Relaxed surfaces of Bi3Se4 (R-3m)

Miller indices refer to the conventional cell with roughly a = 4.3 Å, c = 39.0 Å. A slab's termination, or an adsorbate's site, needn't be the most stable one. Unless it was free, the lattice is the bulk crystal's, which may come from another functional.

A (0001) slab (3 Bi and 4 Se atoms), relaxed in RPBE:
7
Lattice="4.3422 0 0 -2.1711 3.7605 0 0 0 24.404" pbc="T T F"
Se 0 0 7.033
Bi 0 2.507 8.453
Se 2.171 1.253 10.519
Bi 0 0 12.202
Se 0 2.507 13.885
Bi 2.171 1.253 15.951
Se 0 0 17.37

A (0001) slab with C added as an adsorbate (9 Bi, 1 C and 12 Se atoms), relaxed in RPBE with the first 12 atoms held:
22
Lattice="0 7.5209 0 -6.5133 3.7605 0 0 0 24.404" pbc="T T F"
Se 0 0 5.783
Se -2.171 3.76 5.783
Se -4.342 7.521 5.783
Bi -4.342 2.507 7.203
Bi 0 2.507 7.203
Bi -2.171 6.267 7.203
Se -2.171 1.253 9.269
Se -4.342 5.014 9.269
Se 0 5.014 9.269
Bi 0 0 10.952
Bi -2.171 3.76 10.952
Bi -4.342 7.521 10.952
Se -0.067 2.49 12.535
Se -2.104 6.251 12.535
Se -4.342 9.599 13.299
Bi -4.342 4.893 14.543
Bi -6.412 8.519 15.061
Bi -2.272 8.519 15.061
Se -4.342 7.151 16.342
C -4.342 3.664 16.415
Se -2.674 3.027 17.012
Se -6.01 10.548 17.012

A (0001) slab with C added as an adsorbate (9 Bi, 1 C and 12 Se atoms), relaxed in RPBE with the first 12 atoms held:
22
Lattice="0 7.5209 0 -6.5133 3.7605 0 0 0 24.404" pbc="T T F"
Se 0 0 5.783
Se -2.171 3.76 5.783
Se -4.342 7.521 5.783
Bi -4.342 2.507 7.203
Bi 0 2.507 7.203
Bi -2.171 6.267 7.203
Se -2.171 1.253 9.269
Se -4.342 5.014 9.269
Se 0 5.014 9.269
Bi 0 0 10.952
Bi -2.171 3.76 10.952
Bi -4.342 7.521 10.952
Se 0 2.507 12.529
Se -2.171 6.267 12.529
Se -4.342 2.507 12.6
C -4.343 2.507 14.528
Bi -2.496 1.441 15.535
Bi -4.343 4.641 15.533
Bi -6.191 8.962 15.533
Se -6.388 3.688 17.105
Se -2.298 3.689 17.106
Se -4.344 7.666 17.106

A (0001) slab (9 Bi and 12 Se atoms), relaxed in RPBE with the first 12 atoms held:
21
Lattice="0 7.5209 0 -6.5133 3.7605 0 0 0 24.404" pbc="T T F"
Se 0 0 5.783
Se -2.171 3.76 5.783
Se -4.342 7.521 5.783
Bi -4.342 2.507 7.203
Bi 0 2.507 7.203
Bi -2.171 6.267 7.203
Se -2.171 1.253 9.269
Se -4.342 5.014 9.269
Se 0 5.014 9.269
Bi 0 0 10.952
Bi -2.171 3.76 10.952
Bi -4.342 7.521 10.952
Se -0.007 2.501 12.632
Se -2.164 6.262 12.632
Se -4.342 10.025 12.639
Bi -4.342 5.004 14.715
Bi -0.003 4.999 14.726
Bi -2.168 8.76 14.726
Se -2.18 3.747 16.138
Se -4.342 7.512 16.138
Se -6.504 11.268 16.138

A (0001) slab with N added as an adsorbate (9 Bi, 1 N and 12 Se atoms), relaxed in RPBE with the first 12 atoms held:
22
Lattice="0 7.5209 0 -6.5133 3.7605 0 0 0 24.404" pbc="T T F"
Se 0 0 5.783
Se -2.171 3.76 5.783
Se -4.342 7.521 5.783
Bi -4.342 2.507 7.203
Bi 0 2.507 7.203
Bi -2.171 6.267 7.203
Se -2.171 1.253 9.269
Se -4.342 5.014 9.269
Se 0 5.014 9.269
Bi 0 0 10.952
Bi -2.171 3.76 10.952
Bi -4.342 7.521 10.952
Se -6.493 6.281 12.614
Se -2.194 6.279 12.617
Se -4.343 10 12.602
Bi -2.167 1.36 14.782
Bi -6.51 8.884 14.785
Bi -4.333 5.011 15.096
Se -2.025 3.713 16.276
Se -0.143 7.475 16.277
Se -4.337 8.108 16.605
N -4.322 6.332 16.775

A (0001) slab with N added as an adsorbate (9 Bi, 1 N and 12 Se atoms), relaxed in RPBE with the first 12 atoms held:
22
Lattice="0 7.5209 0 -6.5133 3.7605 0 0 0 24.404" pbc="T T F"
Se 0 0 5.783
Se -2.171 3.76 5.783
Se -4.342 7.521 5.783
Bi -4.342 2.507 7.203
Bi 0 2.507 7.203
Bi -2.171 6.267 7.203
Se -2.171 1.253 9.269
Se -4.342 5.014 9.269
Se 0 5.014 9.269
Bi 0 0 10.952
Bi -2.171 3.76 10.952
Bi -4.342 7.521 10.952
Se -4.342 2.507 12.574
Se 0 2.507 12.627
Se -2.171 6.267 12.574
N 0 2.507 14.583
Bi -1.9 1.41 15.441
Bi 0 4.701 15.441
Bi -4.613 5.17 15.441
Se 0 0.059 16.954
Se -2.12 3.731 16.954
Se -4.393 7.491 16.954

A (0001) slab with H added as an adsorbate (9 Bi, 1 H and 12 Se atoms), relaxed in RPBE with the first 12 atoms held:
22
Lattice="0 7.5209 0 -6.5133 3.7605 0 0 0 24.404" pbc="T T F"
Se 0 0 5.783
Se -2.171 3.76 5.783
Se -4.342 7.521 5.783
Bi -4.342 2.507 7.203
Bi 0 2.507 7.203
Bi -2.171 6.267 7.203
Se -2.171 1.253 9.269
Se -4.342 5.014 9.269
Se 0 5.014 9.269
Bi 0 0 10.952
Bi -2.171 3.76 10.952
Bi -4.342 7.521 10.952
Se -0.033 2.526 12.602
Se -2.139 6.286 12.602
Se -4.342 9.99 12.602
Bi -2.171 1.253 14.688
Bi 0 5.014 14.688
Bi -4.342 5.014 15.954
Se -1.809 3.551 16.33
Se -0.362 7.312 16.33
Se -4.342 7.939 16.33
H -4.342 5.014 17.772

A (0001) slab with H added as an adsorbate (9 Bi, 1 H and 12 Se atoms), relaxed in RPBE with the first 12 atoms held:
22
Lattice="0 7.5209 0 -6.5133 3.7605 0 0 0 24.404" pbc="T T F"
Se 0 0 5.783
Se -2.171 3.76 5.783
Se -4.342 7.521 5.783
Bi -4.342 2.507 7.203
Bi 0 2.507 7.203
Bi -2.171 6.267 7.203
Se -2.171 1.253 9.269
Se -4.342 5.014 9.269
Se 0 5.014 9.269
Bi 0 0 10.952
Bi -2.171 3.76 10.952
Bi -4.342 7.521 10.952
Se -0.059 2.541 12.603
Se -2.113 6.302 12.598
Se -4.343 9.96 12.602
H -4.345 5.017 14.573
Bi -2.173 1.255 14.697
Bi -6.511 8.774 14.697
Se -0.375 7.305 16.35
Se -1.797 3.546 16.351
Bi -4.344 5.011 16.385
Se -4.342 7.953 16.352

A (0001) slab with OH added as an adsorbate (9 Bi, 1 H, 1 O and 12 Se atoms), relaxed in RPBE with the first 12 atoms held:
23
Lattice="0 7.5209 0 -6.5133 3.7605 0 0 0 24.404" pbc="T T F"
Se 0 0 5.783
Se -2.171 3.76 5.783
Se -4.342 7.521 5.783
Bi -4.342 2.507 7.203
Bi 0 2.507 7.203
Bi -2.171 6.267 7.203
Se -2.171 1.253 9.269
Se -4.342 5.014 9.269
Se 0 5.014 9.269
Bi 0 0 10.952
Bi -2.171 3.76 10.952
Bi -4.342 7.521 10.952
Se -0.021 2.52 12.605
Se -2.15 6.279 12.607
Se -4.342 10.004 12.605
Bi -0.02 5.007 14.665
Bi -2.187 8.76 14.665
Bi -4.403 4.979 16.011
Se -1.83 3.557 16.288
Se -0.408 7.285 16.322
Se -4.348 7.918 16.288
O -4.514 4.915 18.11
H -3.741 5.361 18.502

A (0001) slab with OH added as an adsorbate (9 Bi, 1 H, 1 O and 12 Se atoms), relaxed in RPBE with the first 12 atoms held:
23
Lattice="0 7.5209 0 -6.5133 3.7605 0 0 0 24.404" pbc="T T F"
Se 0 0 5.783
Se -2.171 3.76 5.783
Se -4.342 7.521 5.783
Bi -4.342 2.507 7.203
Bi 0 2.507 7.203
Bi -2.171 6.267 7.203
Se -2.171 1.253 9.269
Se -4.342 5.014 9.269
Se 0 5.014 9.269
Bi 0 0 10.952
Bi -2.171 3.76 10.952
Bi -4.342 7.521 10.952
Se -4.342 2.507 12.489
Se 0 2.507 12.637
Se -2.171 6.267 12.637
Bi -2.342 1.352 14.919
Bi -4.343 4.817 14.92
Bi -6.343 8.873 14.919
O -4.343 10.027 15.832
Se -0.295 0.171 16.284
Se -1.877 3.932 16.284
Se -4.343 7.18 16.286
H -4.343 10.025 16.807

A (0001) slab with O added as an adsorbate (9 Bi, 1 O and 12 Se atoms), relaxed in RPBE with the first 12 atoms held:
22
Lattice="0 7.5209 0 -6.5133 3.7605 0 0 0 24.404" pbc="T T F"
Se 0 0 5.783
Se -2.171 3.76 5.783
Se -4.342 7.521 5.783
Bi -4.342 2.507 7.203
Bi 0 2.507 7.203
Bi -2.171 6.267 7.203
Se -2.171 1.253 9.269
Se -4.342 5.014 9.269
Se 0 5.014 9.269
Bi 0 0 10.952
Bi -2.171 3.76 10.952
Bi -4.342 7.521 10.952
Se -4.327 2.498 12.525
Se 0 2.527 12.522
Se -2.189 6.257 12.521
O -0.031 7.529 15.084
Bi -0.031 2.153 15.784
Bi -1.886 6.46 15.782
Bi -4.691 10.22 15.784
Se -4.354 5.037 17.274
Se -0.034 4.997 17.272
Se -2.222 8.796 17.274

A (0001) slab with CO added as an adsorbate (9 Bi, 1 C, 1 O and 12 Se atoms), relaxed in RPBE with the first 12 atoms held:
23
Lattice="0 7.5209 0 -6.5133 3.7605 0 0 0 24.404" pbc="T T F"
Se 0 0 5.783
Se -2.171 3.76 5.783
Se -4.342 7.521 5.783
Bi -4.342 2.507 7.203
Bi 0 2.507 7.203
Bi -2.171 6.267 7.203
Se -2.171 1.253 9.269
Se -4.342 5.014 9.269
Se 0 5.014 9.269
Bi 0 0 10.952
Bi -2.171 3.76 10.952
Bi -4.342 7.521 10.952
Se -4.339 2.507 12.64
Se 0 2.509 12.64
Se -2.174 6.268 12.639
Bi -2.167 1.253 14.726
Bi -4.348 5.012 14.731
Bi 0 5.02 14.725
Se -2.169 3.762 16.139
Se -4.343 7.524 16.139
Se -0.001 7.52 16.154
O -6.121 4.048 20.501
C -0.158 7.268 21.339

A (0001) slab with N added as an adsorbate (9 Bi, 1 N and 12 Se atoms), relaxed in RPBE with the first 12 atoms held:
22
Lattice="0 7.4932 0 -6.4893 3.7466 0 0 0 24.469" pbc="T T F"
Se 0 0 5.791
Se -2.163 3.747 5.791
Se -4.326 7.493 5.791
Bi -4.326 2.498 7.22
Bi 0 2.498 7.22
Bi -2.163 6.244 7.22
Se -2.163 1.249 9.293
Se -4.326 4.995 9.293
Se 0 4.995 9.293
Bi 0 0 10.984
Bi -2.163 3.747 10.984
Bi -4.326 7.493 10.984
Se -4.327 9.967 12.642
Se -6.471 6.256 12.654
Se -2.183 6.254 12.656
Bi -2.163 1.348 14.832
Bi -6.485 8.843 14.835
Bi -4.317 4.991 15.165
Se -2.01 3.694 16.338
Se -0.152 7.443 16.337
Se -4.322 8.08 16.67
N -4.306 6.306 16.85

A (0001) slab with N added as an adsorbate (9 Bi, 1 N and 12 Se atoms), relaxed in RPBE with the first 12 atoms held:
22
Lattice="0 7.4932 0 -6.4893 3.7466 0 0 0 24.469" pbc="T T F"
Se 0 0 5.791
Se -2.163 3.747 5.791
Se -4.326 7.493 5.791
Bi -4.326 2.498 7.22
Bi 0 2.498 7.22
Bi -2.163 6.244 7.22
Se -2.163 1.249 9.293
Se -4.326 4.995 9.293
Se 0 4.995 9.293
Bi 0 0 10.984
Bi -2.163 3.747 10.984
Bi -4.326 7.493 10.984
Se -4.326 2.498 12.529
Se 0 2.498 12.518
Se -2.163 6.244 12.529
N 0 2.498 16.734
Bi -1.756 1.484 17.622
Bi 0 4.525 17.622
Bi -4.733 5.231 17.622
Se 0 0.057 19.201
Se -2.114 3.718 19.201
Se -4.375 7.465 19.201

A (0001) slab with OH added as an adsorbate (9 Bi, 1 H, 1 O and 12 Se atoms), relaxed in RPBE with the first 12 atoms held:
23
Lattice="0 7.4932 0 -6.4893 3.7466 0 0 0 24.469" pbc="T T F"
Se 0 0 5.791
Se -2.163 3.747 5.791
Se -4.326 7.493 5.791
Bi -4.326 2.498 7.22
Bi 0 2.498 7.22
Bi -2.163 6.244 7.22
Se -2.163 1.249 9.293
Se -4.326 4.995 9.293
Se 0 4.995 9.293
Bi 0 0 10.984
Bi -2.163 3.747 10.984
Bi -4.326 7.493 10.984
Se -0.017 2.509 12.645
Se -2.146 6.254 12.648
Se -4.325 9.971 12.645
Bi -0.017 4.991 14.71
Bi -2.175 8.73 14.71
Bi -4.381 4.964 16.065
Se -1.813 3.541 16.344
Se -4.329 7.899 16.344
Se -0.408 7.258 16.376
O -4.491 4.901 18.165
H -3.718 5.346 18.556

A (0001) slab with OH added as an adsorbate (9 Bi, 1 H, 1 O and 12 Se atoms), relaxed in RPBE with the first 12 atoms held:
23
Lattice="0 7.4932 0 -6.4893 3.7466 0 0 0 24.469" pbc="T T F"
Se 0 0 5.791
Se -2.163 3.747 5.791
Se -4.326 7.493 5.791
Bi -4.326 2.498 7.22
Bi 0 2.498 7.22
Bi -2.163 6.244 7.22
Se -2.163 1.249 9.293
Se -4.326 4.995 9.293
Se 0 4.995 9.293
Bi 0 0 10.984
Bi -2.163 3.747 10.984
Bi -4.326 7.493 10.984
Se 0 2.498 12.527
Se -4.326 2.498 12.679
Se -2.163 6.244 12.681
Bi -1.996 1.343 14.963
Bi -0.002 4.802 14.965
Bi -4.493 5.093 14.964
O 0 2.496 15.877
Se -2.458 3.918 16.341
Se 0 7.153 16.343
Se -4.031 7.665 16.341
H -0.001 2.494 16.852

A (0001) slab with BiSe2 beyond the crystal's formula (16 Bi and 22 Se atoms), relaxed in r2SCAN+rVV10:
38
Lattice="4.3262 0 0 0 7.4932 0 0 0 49.5556" pbc="T T F"
Se 0 0.191 7.227
Bi 2.163 6.673 8.533
Se 2.163 1.148 10.568
Se 0 5.038 10.609
Bi 0 0.007 12.139
Bi 2.163 3.855 12.134
Se 0 2.536 13.833
Se 2.163 6.207 13.861
Bi 2.163 1.251 15.736
Bi 0 4.979 15.789
Se 0 0.015 17.156
Se 2.163 3.744 17.19
Se 0 2.492 19.821
Se 2.163 6.244 19.813
Bi 2.163 1.254 21.201
Bi 0 5.004 21.195
Se 2.163 3.743 23.16
Se 0 7.487 23.16
Bi 0 2.498 24.778
Bi 2.163 6.244 24.778
Se 2.163 1.252 26.396
Se 0 5.001 26.395
Bi 2.163 3.741 28.354
Bi 0 7.485 28.361
Se 0 2.503 29.734
Se 2.163 6.244 29.742
Se 2.163 1.252 32.366
Se 0 4.981 32.4
Bi 0 0.016 33.766
Bi 2.163 3.745 33.82
Se 0 2.46 35.723
Se 2.163 6.282 35.694
Bi 2.163 1.14 37.421
Bi 0 4.989 37.416
Se 0 7.45 38.947
Se 2.163 3.847 38.988
Bi 2.163 5.816 41.022
Se 0 4.805 42.329

A (0001) slab with Bi6Se2 beyond the crystal's formula (18 Bi and 18 Se atoms), relaxed in r2SCAN+rVV10:
36
Lattice="4.3262 0 0 0 7.4932 0 0 0 46.7964" pbc="T T F"
Bi 2.163 3.427 7.873
Bi 0 1.235 7.957
Se 2.163 6.397 9.227
Bi 2.163 1.561 10.335
Bi 0 5.225 10.749
Se 2.163 3.919 12.491
Se 0 7.378 12.458
Bi 2.163 6.272 14.291
Bi 0 2.623 14.376
Se 2.163 1.352 15.754
Se 0 4.979 15.813
Se 0 0.001 18.421
Se 2.163 3.748 18.437
Bi 0 2.51 19.808
Bi 2.163 6.256 19.802
Se 2.163 1.243 21.782
Se 0 4.991 21.78
Bi 0 0 23.398
Bi 2.163 3.747 23.398
Se 0 2.502 25.017
Se 2.163 6.25 25.014
Bi 2.163 1.237 26.994
Bi 0 4.983 26.988
Se 2.163 3.745 28.359
Se 0 7.492 28.376
Se 0 2.514 30.983
Se 2.163 6.141 31.042
Bi 0 4.87 32.42
Bi 2.163 1.222 32.505
Se 0 0.115 34.339
Se 2.163 3.574 34.305
Bi 0 2.268 36.047
Bi 2.163 5.932 36.461
Se 2.163 1.096 37.57
Bi 0 6.259 38.839
Bi 2.163 4.066 38.923
